Relaxed surfaces of Cs2LiPO4 (Pnma)

Miller indices refer to the conventional cell with roughly a = 12.3 Å, b = 5.8 Å, c = 8.0 Å. A slab's termination, or an adsorbate's site, needn't be the most stable one. Unless it was free, the lattice is the bulk crystal's, which may come from another functional.

A (100) slab (8 Cs, 4 Li, 16 O and 4 P atoms), relaxed in r2SCAN:
32
Lattice="5.8558 0 0 0 8.1143 0 0 0 26.5568" pbc="T T F"
Cs 4.392 3.328 8.221
Cs 1.464 0.135 8.491
O 1.464 3.451 8.975
O 4.392 0.39 9.187
O 0.194 5.606 9.465
O 2.734 5.606 9.465
Li 4.392 6.559 9.706
P 1.464 4.777 9.776
P 4.392 0.756 10.699
Li 1.464 2.472 10.75
O 3.127 1.575 11.053
O 5.656 1.575 11.053
O 1.464 4.376 11.285
O 4.392 7.527 11.472
Cs 4.392 4.36 12.048
Cs 1.464 7.304 12.297
Cs 4.392 0.811 14.26
Cs 1.464 3.754 14.509
O 1.464 0.588 15.084
O 4.392 3.739 15.272
O 0.199 6.54 15.504
O 2.728 6.54 15.504
Li 4.392 5.642 15.807
P 1.464 7.358 15.858
P 4.392 3.338 16.781
Li 1.464 1.555 16.851
O 3.122 2.509 17.092
O 5.661 2.509 17.092
O 1.464 7.724 17.37
O 4.392 4.663 17.582
Cs 4.392 7.979 18.066
Cs 1.464 4.787 18.336

A (011) slab (24 Cs, 12 Li, 48 O and 12 P atoms), relaxed in r2SCAN:
96
Lattice="10.0066 0 0 0 12.1469 0 0 0 30.1191" pbc="T T F"
Li 6.042 8.816 8.59
Li 1.039 9.404 8.59
O 1.983 7.8 8.921
O 6.987 10.421 8.921
Cs 2.451 1.109 8.999
Cs 7.454 4.965 8.999
O 4.47 8.242 9.245
O 9.474 9.979 9.245
Cs 7.972 1.016 9.332
Cs 2.969 5.057 9.332
O 5.124 2.422 9.386
O 0.121 3.652 9.386
O 7.711 8.104 9.392
O 2.707 10.116 9.392
P 3.046 8.622 9.688
P 8.05 9.598 9.688
P 5.111 2.682 10.904
P 0.108 3.392 10.904
Cs 0.08 7.087 11.1
Cs 5.083 11.133 11.1
O 0.437 1.89 11.19
O 5.44 4.184 11.19
O 2.919 8.345 11.209
O 7.922 9.875 11.209
O 3.721 2.311 11.489
O 8.724 3.762 11.489
O 6.207 1.852 11.628
O 1.204 4.221 11.628
Cs 5.963 7.316 11.777
Cs 0.96 10.904 11.777
Li 1.994 2.524 12.304
Li 6.998 3.55 12.304
Li 2.736 8.599 13.072
Li 7.739 9.622 13.072
Cs 8.757 1.223 13.619
Cs 3.754 4.85 13.619
O 8.538 7.857 13.649
O 3.535 10.363 13.649
O 1.023 8.289 13.884
O 6.027 9.931 13.884
Cs 4.644 1.04 14.225
O 1.76 2.255 14.185
O 6.763 3.819 14.185
Cs 9.648 5.033 14.225
O 4.314 8.065 14.179
O 9.317 10.156 14.179
P 9.625 8.646 14.422
P 4.622 9.574 14.422
P 1.685 2.573 15.697
P 6.688 3.5 15.697
O 6.996 1.991 15.94
O 1.993 4.082 15.94
Cs 6.665 7.114 15.894
O 9.55 8.328 15.934
O 4.547 9.892 15.934
Cs 1.662 11.107 15.894
O 0.28 2.216 16.235
O 5.283 3.857 16.235
O 2.771 1.784 16.47
O 7.775 4.289 16.47
Cs 2.552 7.297 16.5
Cs 7.556 10.924 16.5
Li 8.574 2.525 17.047
Li 3.571 3.548 17.047
Li 9.315 8.597 17.815
Li 4.312 9.623 17.815
Cs 5.346 1.242 18.343
Cs 0.343 4.831 18.343
O 5.102 7.925 18.491
O 0.099 10.295 18.491
O 7.589 8.385 18.63
O 2.586 9.835 18.63
O 8.39 2.272 18.91
O 3.387 3.802 18.91
O 0.866 7.963 18.929
O 5.87 10.257 18.929
Cs 1.223 1.014 19.02
Cs 6.227 5.06 19.02
P 6.198 8.755 19.215
P 1.195 9.465 19.215
P 8.263 2.549 20.431
P 3.26 3.525 20.431
O 3.599 2.031 20.727
O 8.602 4.043 20.727
O 6.186 8.495 20.733
O 1.182 9.725 20.733
Cs 3.337 7.09 20.787
Cs 8.341 11.13 20.787
O 6.839 2.168 20.874
O 1.836 3.905 20.874
Cs 8.858 7.182 21.12
Cs 3.855 11.038 21.12
O 9.326 1.726 21.198
O 4.323 4.347 21.198
Li 5.267 2.743 21.529
Li 0.264 3.33 21.529

A (001) slab (16 Cs, 8 Li, 32 O and 8 P atoms), relaxed in r2SCAN:
64
Lattice="5.8558 0 0 0 12.1469 0 0 0 33.4734" pbc="T T F"
Li 1.464 8.202 8.488
O 3.117 8.364 9.102
O 5.667 8.364 9.102
Cs 4.392 5.099 9.69
P 4.392 8.702 9.912
O 1.464 4.291 10.003
O 4.392 10.193 10.335
Cs 1.464 10.905 10.461
O 1.464 1.925 10.994
Cs 4.392 1.214 11.111
O 4.392 7.869 11.224
P 1.464 3.449 11.287
Cs 1.464 6.977 11.528
O 0.195 3.803 12.133
O 2.733 3.803 12.133
Li 4.392 9.613 12.24
Li 4.392 3.612 13.059
O 0.199 9.909 13.166
O 2.729 9.909 13.166
Cs 1.464 1.028 13.912
P 1.464 9.575 13.992
O 4.392 1.827 14.088
O 1.464 8.068 14.393
Cs 4.392 7.362 14.493
Cs 1.464 4.805 14.875
O 4.392 4.14 15.002
O 1.464 10.374 15.319
P 4.392 2.636 15.409
Cs 4.392 11.185 15.526
O 3.128 2.304 16.236
O 5.655 2.304 16.236
Li 1.464 8.634 16.316
Li 1.464 2.561 17.157
O 3.128 8.378 17.237
O 5.655 8.378 17.237
Cs 4.392 5.112 17.947
P 4.392 8.709 18.065
O 1.464 4.3 18.155
O 4.392 10.214 18.471
Cs 1.464 10.879 18.599
Cs 4.392 1.288 18.98
O 1.464 1.995 19.08
O 4.392 7.901 19.386
P 1.464 3.502 19.482
Cs 1.464 7.101 19.562
O 0.199 3.836 20.307
O 2.729 3.836 20.307
Li 4.392 9.686 20.414
Li 4.392 3.54 21.233
O 0.195 9.877 21.34
O 2.733 9.877 21.34
Cs 1.464 0.903 21.946
O 4.392 1.795 22.249
P 1.464 9.522 22.186
Cs 4.392 7.287 22.363
O 1.464 7.999 22.48
Cs 1.464 4.831 23.013
O 4.392 4.12 23.138
O 1.464 10.365 23.47
P 4.392 2.629 23.562
Cs 4.392 11.173 23.783
O 3.117 2.29 24.372
O 5.667 2.29 24.372
Li 1.464 2.129 24.986

A (201) slab (24 Cs, 12 Li, 48 O and 12 P atoms), relaxed in r2SCAN:
96
Lattice="5.8558 0 0 0 20.271 0 0 0 34.1154" pbc="T T F"
Cs 1.464 2.693 8.293
O 4.392 1.952 8.697
Li 1.464 19.686 9.007
O 3.117 20.129 9.384
O 5.667 20.129 9.384
P 4.392 0.711 9.612
Li 4.392 3.105 10.309
O 0.195 4.015 10.691
O 2.733 4.015 10.691
Cs 4.392 6.572 11.037
O 4.392 1.237 11.075
Cs 1.464 16.217 11.061
P 1.464 4.476 11.448
O 1.464 6.012 11.63
O 4.392 15.751 11.585
Cs 1.464 0.952 11.957
Cs 4.392 18.643 12.4
O 1.464 3.857 12.881
O 4.392 13.545 12.878
P 4.392 15.079 12.973
Cs 1.464 8.828 13.159
O 1.464 18.301 13.219
Cs 1.464 12.934 13.391
Cs 4.392 3.424 13.497
Li 1.464 5.67 13.636
O 4.392 8.26 13.586
O 3.118 15.539 13.765
O 5.666 15.539 13.765
Li 1.464 16.436 14.131
O 3.129 6.203 14.393
O 5.655 6.203 14.393
P 4.392 7.075 14.591
P 1.464 18.917 14.645
O 0.2 19.785 14.844
O 2.728 19.785 14.844
Li 4.392 9.536 15.144
O 0.203 10.409 15.538
O 2.725 10.409 15.538
Li 4.392 0.057 15.637
O 1.464 17.718 15.639
Cs 1.464 2.303 15.801
Cs 4.392 13.069 15.899
O 4.392 7.699 16.008
Cs 4.392 17.164 16.129
P 1.464 10.871 16.306
O 4.392 1.927 16.366
O 1.464 12.411 16.464
Cs 1.464 7.349 16.791
Cs 4.392 4.861 17.325
O 1.464 10.283 17.749
O 4.392 20.07 17.651
P 4.392 1.339 17.809
Cs 1.464 15.317 17.986
O 1.464 4.511 18.107
Cs 1.464 19.411 18.216
Cs 4.392 9.907 18.315
Li 1.464 12.152 18.478
O 4.392 14.763 18.476
O 3.131 1.8 18.577
O 5.653 1.8 18.577
Li 1.464 2.673 18.972
O 3.127 12.696 19.271
O 5.656 12.696 19.271
P 1.464 5.135 19.524
P 4.392 13.564 19.47
O 0.201 6.006 19.723
O 2.727 6.006 19.723
Li 4.392 16.045 19.984
O 0.19 16.942 20.351
O 2.738 16.942 20.351
O 1.464 3.95 20.529
Li 4.392 6.54 20.479
Cs 1.464 8.786 20.619
Cs 4.392 19.547 20.724
O 4.392 14.179 20.896
Cs 4.392 3.381 20.956
P 1.464 17.402 21.143
O 4.392 8.353 21.235
O 1.464 18.936 21.237
Cs 1.464 13.838 21.716
Cs 4.392 11.258 22.159
O 4.392 6.198 22.485
O 1.464 16.73 22.53
P 4.392 7.734 22.667
O 1.464 10.973 23.041
Cs 1.464 5.638 23.078
Cs 4.392 16.264 23.055
O 3.123 8.195 23.425
O 5.66 8.195 23.425
Li 1.464 9.105 23.806
P 1.464 11.499 24.503
O 0.189 12.352 24.732
O 2.739 12.352 24.732
Li 4.392 12.794 25.109
O 1.464 10.257 25.418
Cs 4.392 9.517 25.822

A (102) slab (24 Cs, 12 Li, 48 O and 12 P atoms), relaxed in r2SCAN with the first 51 atoms held:
96
Lattice="5.8558 0 0 0 25.6131 0 0 0 30.6689" pbc="T T F"
O 0.2 25.561 12.494
O 2.728 25.561 12.494
P 1.464 18.909 12.825
O 1.464 17.353 12.932
O 3.128 11.261 12.992
O 5.656 11.261 12.992
P 4.392 5.256 13.108
Cs 4.392 16.648 13.083
Cs 1.464 14.106 13.407
P 1.464 25.498 13.383
O 0.2 19.493 13.498
O 2.728 19.493 13.498
O 4.392 13.401 13.558
P 4.392 11.846 13.665
O 3.128 5.193 13.997
O 5.656 5.193 13.997
O 1.464 24.191 14.232
Cs 4.392 1.891 14.319
O 1.464 1.057 14.397
Li 4.392 19.531 14.452
Cs 4.392 23.536 14.535
Cs 4.392 8.428 14.719
Li 1.464 5.736 14.783
O 1.464 7.715 15.159
O 4.392 11.518 15.18
Cs 1.464 10.805 15.619
Li 4.392 13.497 15.556
Cs 1.464 21.31 15.804
O 4.392 18.176 15.942
Li 1.464 25.315 15.886
Cs 1.464 17.342 16.019
O 4.392 20.656 16.107
O 0.2 14.04 16.342
O 2.728 14.04 16.342
P 1.464 7.388 16.674
O 1.464 5.832 16.781
O 3.128 25.353 16.841
O 5.656 25.353 16.841
Cs 4.392 5.127 16.932
P 4.392 19.348 16.956
P 1.464 13.977 17.231
Cs 1.464 2.585 17.255
O 0.2 7.972 17.346
O 2.728 7.972 17.346
O 4.392 1.88 17.406
P 4.392 0.324 17.513
O 3.128 19.285 17.845
O 5.656 19.285 17.845
O 1.464 12.669 18.08
O 1.464 15.149 18.245
Cs 4.392 15.983 18.167
Li 1.464 22.315 8.681
O 3.118 22.684 9.192
O 5.666 22.684 9.192
O 4.392 24.831 9.703
Cs 1.464 25.548 9.652
P 4.392 23.296 9.832
Cs 4.392 19.926 10.758
O 1.464 19.324 11.34
O 4.392 22.973 11.353
Li 4.392 25.014 11.677
Cs 1.464 22.265 11.921
Cs 1.464 7.212 12.118
Cs 1.464 3.234 12.183
O 4.392 4.05 12.153
O 4.392 6.601 12.342
Li 1.464 11.04 12.431
Li 4.392 8.026 18.313
Cs 4.392 11.965 18.263
Cs 4.392 22.552 18.464
Li 1.464 19.818 18.665
O 4.392 0.006 19.033
O 1.464 21.832 19.034
Li 4.392 2.114 19.357
Cs 1.464 24.945 19.543
Cs 1.464 9.846 19.571
Cs 1.464 5.845 19.809
O 4.392 6.783 19.875
O 4.392 9.269 19.893
O 0.19 2.664 20.16
O 2.738 2.664 20.16
P 1.464 21.486 20.547
Cs 4.392 19.185 20.657
O 1.464 19.948 20.651
P 4.392 8.019 20.815
P 1.464 2.601 21.073
O 0.189 22.08 21.203
O 2.739 22.08 21.203
O 3.116 7.991 21.689
O 5.667 7.991 21.689
O 1.464 1.269 21.848
Li 4.392 22.284 21.76
Cs 4.392 0.606 22.024
O 1.464 3.821 22.011
Cs 4.392 4.64 22.097
Li 1.464 7.993 22.322

A (101) slab (16 Cs, 8 Li, 32 O and 8 P atoms), relaxed in r2SCAN:
64
Lattice="5.8558 0 0 0 14.6078 0 0 0 30.0149" pbc="T T F"
Li 1.464 12.496 8.585
Cs 1.464 1.16 8.887
O 4.392 0.42 9.073
O 3.116 12.824 9.074
O 5.667 12.824 9.074
Cs 1.464 8.708 9.34
P 4.392 13.565 9.559
O 4.392 8.079 9.673
O 4.392 5.574 10.181
Cs 1.464 4.86 10.443
P 4.392 6.994 10.766
Li 4.392 1.036 10.966
O 4.392 13.609 11.11
Cs 4.392 10.506 11.431
O 0.204 1.731 11.641
O 2.724 1.731 11.641
O 3.119 7.173 11.666
O 5.665 7.173 11.666
Cs 1.464 13.082 11.86
O 1.464 9.944 12.089
Li 1.464 7.888 12.314
P 1.464 1.93 12.516
Cs 4.392 4.139 12.857
O 1.464 3.339 13.153
P 1.464 10.046 13.638
O 1.464 0.913 13.697
Cs 4.392 0.382 14.103
O 0.201 10.798 14.119
O 2.727 10.798 14.119
O 1.464 8.583 14.171
Cs 4.392 7.919 14.442
Li 1.464 2.451 14.983
Li 4.392 11.071 15.032
Cs 1.464 5.603 15.573
O 4.392 4.939 15.843
O 3.129 2.724 15.895
O 5.655 2.724 15.895
Cs 1.464 13.14 15.911
O 4.392 12.609 16.318
P 4.392 3.476 16.376
O 4.392 10.183 16.861
Cs 1.464 9.383 17.158
P 4.392 11.592 17.499
Li 4.392 5.634 17.7
O 4.392 3.578 17.926
Cs 4.392 0.44 18.155
O 0.191 6.349 18.348
O 2.737 6.349 18.348
O 3.132 11.791 18.374
O 5.652 11.791 18.374
Cs 1.464 3.016 18.584
O 1.464 14.521 18.904
Li 1.464 12.486 19.049
P 1.464 6.528 19.248
Cs 4.392 8.662 19.571
O 1.464 7.948 19.834
O 1.464 5.443 20.342
P 1.464 14.565 20.456
Cs 4.392 4.814 20.675
O 0.189 0.698 20.941
O 2.739 0.698 20.941
O 1.464 13.102 20.942
Cs 4.392 12.362 21.128
Li 4.392 1.026 21.43

A (103) slab (32 Cs, 16 Li, 64 O and 16 P atoms), relaxed in r2SCAN with the first 81 atoms held:
128
Lattice="5.8558 0 0 0 37.3332 0 0 0 31.7448" pbc="T T F"
P 1.464 29.915 12.405
P 4.392 22.802 12.513
Cs 1.464 25.078 12.489
O 4.392 24.361 12.566
Cs 1.464 2.551 12.781
O 4.392 3.388 12.79
O 0.2 36.565 12.761
O 2.728 36.565 12.761
Cs 1.464 6.519 12.975
O 0.2 30.426 13.135
O 2.728 30.426 13.135
O 4.392 5.837 13.209
Cs 4.392 19.294 13.209
Li 1.464 10.494 13.47
O 1.464 18.539 13.573
P 1.464 36.411 13.639
P 4.392 4.449 13.919
O 4.392 22.321 13.985
Li 4.392 30.366 14.088
Cs 1.464 21.566 14.349
O 1.464 35.023 14.349
O 3.128 10.434 14.423
O 5.656 10.434 14.423
Li 4.392 24.25 14.564
Cs 4.392 34.341 14.583
O 1.464 0.139 14.768
Cs 4.392 0.977 14.777
O 3.128 4.295 14.797
O 5.656 4.295 14.797
O 1.464 16.5 14.992
P 1.464 18.058 15.045
Cs 1.464 13.221 15.129
Cs 4.392 15.783 15.069
P 4.392 10.946 15.153
O 4.392 12.504 15.207
O 0.2 24.709 15.401
O 2.728 24.709 15.401
Cs 1.464 28.027 15.421
O 4.392 28.865 15.43
Li 1.464 4.754 15.634
Cs 1.464 31.996 15.615
Cs 4.392 7.438 15.849
O 0.2 18.57 15.775
O 2.728 18.57 15.775
O 4.392 31.314 15.85
Li 1.464 35.971 16.11
O 1.464 6.683 16.213
P 1.464 24.555 16.279
O 4.392 10.464 16.626
P 4.392 29.926 16.559
Li 4.392 18.51 16.728
Cs 1.464 9.71 16.989
O 1.464 23.167 16.989
O 3.128 35.911 17.063
O 5.656 35.911 17.063
Li 4.392 12.393 17.204
Cs 4.392 22.485 17.223
O 1.464 25.616 17.408
Cs 4.392 26.453 17.417
O 3.128 29.772 17.437
O 5.656 29.772 17.437
O 1.464 4.643 17.632
Cs 4.392 3.926 17.709
P 1.464 6.202 17.686
O 4.392 0.648 17.847
Cs 1.464 1.365 17.769
P 4.392 36.423 17.793
O 0.2 12.852 18.041
O 2.728 12.852 18.041
Cs 1.464 16.171 18.061
O 4.392 17.008 18.07
Cs 1.464 20.139 18.256
Li 1.464 30.231 18.275
O 0.2 6.713 18.415
O 2.728 6.713 18.415
O 4.392 19.457 18.49
Cs 4.392 32.914 18.489
P 1.464 12.698 18.919
O 1.464 32.16 18.853
P 4.392 18.069 19.2
O 4.392 35.941 19.266
Li 1.464 33.707 8.643
O 3.118 34.024 9.188
O 5.666 34.024 9.188
P 4.392 34.568 9.886
O 4.392 36.109 9.911
Cs 1.464 36.832 9.935
Cs 4.392 31.103 10.45
O 1.464 30.444 10.962
Li 1.464 21.988 11.216
O 4.392 34.096 11.368
O 3.118 22.282 11.801
O 5.665 22.282 11.801
Cs 1.464 33.335 11.856
Li 4.392 36.101 11.891
O 1.464 28.355 12.436
Cs 4.392 27.665 12.638
Li 4.392 6.662 19.378
O 1.464 11.278 19.553
Cs 4.392 10.553 19.684
Cs 1.464 35.226 19.69
Li 4.392 0.677 19.809
O 1.464 13.799 19.995
Cs 4.392 14.599 20.149
O 3.119 17.905 20.066
O 5.665 17.905 20.066
Cs 4.392 29.344 20.203
O 1.464 30.118 20.268
P 1.464 31.658 20.326
Cs 1.464 4.333 20.639
O 0.19 1.133 20.668
O 2.738 1.133 20.668
Li 1.464 17.873 20.718
O 4.392 5.257 20.801
Cs 1.464 8.331 20.813
O 0.189 32.178 21.045
O 2.739 32.178 21.045
O 4.392 7.726 21.084
P 1.464 0.974 21.57
Li 4.392 32.309 21.645
P 4.392 6.386 21.867
O 1.464 36.9 22.198
Cs 4.392 36.234 22.3
O 1.464 2.088 22.631
O 3.117 6.263 22.734
O 5.667 6.263 22.734
Cs 4.392 2.904 22.797
Li 1.464 6.203 23.362
